Relaxed structures: ZnSe/In0.3125Al0.25Ga0.4375As on Ge(110)

Each layer is strained to the substrate's lattice, and an alloy is one quasirandom cell.

A superlattice of the two layers (Al8As32Ga14In10Se32Zn32), relaxed in r2SCAN:
128
Lattice="7.9903 0 0 0 11.3 0 0 0 32.6128" pbc="T T T"
Zn 4.016 5.684 0.916
Zn 7.968 11.289 0.903
Se 5.998 4.19 0.984
Zn 7.969 5.667 1.019
Se 5.987 9.824 1.003
Se 2.002 9.862 0.975
Zn 4.015 11.275 1.009
Se 1.996 4.283 1.131
Se 7.988 1.338 2.97
Se 3.991 1.352 3.033
Zn 1.991 2.753 3.04
Zn 5.993 2.753 2.986
Se 3.999 7.003 2.996
Zn 1.999 8.412 2.977
Zn 5.987 8.411 3.013
Se 7.983 7.019 3.056
Se 1.991 4.178 5.024
Se 5.99 4.174 4.983
Zn 3.991 5.589 4.994
Zn 7.984 5.588 5.027
Se 1.994 9.828 4.982
Se 5.987 9.838 4.999
Zn 3.988 11.242 5.022
Zn 7.988 11.244 4.985
Se 7.987 1.347 6.996
Se 3.99 1.354 7.014
Zn 1.992 2.762 7.009
Zn 5.99 2.764 6.985
Se 3.992 7.002 6.996
Se 7.984 7.009 7.011
Zn 1.994 8.417 6.985
Zn 5.986 8.418 6.993
Se 1.996 4.185 8.993
Se 5.992 4.18 8.982
Zn 3.995 5.597 9.001
Zn 7.987 5.594 9
Se 1.997 9.824 8.99
Se 5.99 9.825 8.995
Zn 3.994 11.236 9.002
Zn 7.988 11.238 9.001
Se 0.002 1.348 11.007
Se 3.997 1.355 10.992
Zn 1.997 2.761 10.973
Zn 5.997 2.763 10.973
Se 0.001 7.009 10.993
Se 3.998 7.004 11.01
Zn 2 8.42 10.994
Zn 5.995 8.42 10.995
Se 2 4.165 12.963
Se 5.999 4.16 12.974
Zn 0.003 5.571 12.967
Zn 4.002 5.57 12.997
Se 2.001 9.839 12.989
Se 5.998 9.841 12.986
Zn 0.005 11.249 13.022
Zn 4 11.237 12.98
Se 0.005 7.059 14.917
Se 3.998 1.382 14.983
Zn 1.982 2.838 15.027
Zn 6.016 2.838 15.05
Se 4.002 7.059 14.977
Zn 6.014 8.499 15.041
Se 0.004 1.355 15.055
Zn 1.989 8.502 15.05
As 2.006 4.384 16.864
As 5.992 4.374 16.903
Ga 0.002 5.719 16.992
Al 4 5.749 17.038
As 2.02 9.882 17.022
As 5.978 9.894 16.996
Al 3.995 11.282 16.978
Ga 0.004 11.228 17.123
As 3.999 1.358 18.938
As 0.003 7.187 18.929
In 1.988 2.932 18.999
Ga 5.991 8.552 19.037
As 0 1.302 19.135
In 6.004 2.94 19.061
As 4.007 7.118 19.09
Al 2.013 8.55 19.077
In 4.009 0.021 21.15
As 2.097 4.37 21.136
In 7.967 5.812 21.143
Al 4.023 5.796 21.184
As 1.912 9.816 21.188
As 6.076 9.789 21.159
Ga 7.973 11.28 21.198
As 5.901 4.278 21.282
As 7.904 1.363 23.245
As 3.997 7.149 23.24
As 4.085 1.431 23.333
In 1.985 2.91 23.258
Ga 6.004 2.888 23.286
As 0.001 7.208 23.329
Ga 2.003 8.556 23.28
Ga 5.99 8.552 23.272
As 6.003 4.382 25.229
Al 4.005 0.016 25.292
As 1.99 4.474 25.317
Al 4.017 5.801 25.294
Ga 7.969 5.799 25.29
As 2.013 9.928 25.309
As 5.973 9.912 25.312
Ga 7.975 11.293 25.297
As 3.993 1.342 27.292
As 7.982 7.187 27.281
As 7.984 1.273 27.387
In 1.978 2.911 27.377
In 6.004 2.918 27.383
As 4.011 7.122 27.38
Al 2.006 8.543 27.357
Ga 5.99 8.548 27.353
In 4.001 0.018 29.51
As 2.089 4.391 29.492
Al 4.018 5.814 29.478
In 7.961 5.838 29.504
As 1.907 9.807 29.476
As 6.074 9.793 29.47
Ga 7.973 11.282 29.467
As 5.897 4.294 29.589
As 7.897 1.333 31.51
In 1.986 2.842 31.54
Ga 5.99 2.813 31.517
Ga 1.993 8.472 31.52
Ga 5.998 8.467 31.523
As 3.996 7.097 31.562
As 4.079 1.39 31.699
As 0 7.138 31.738
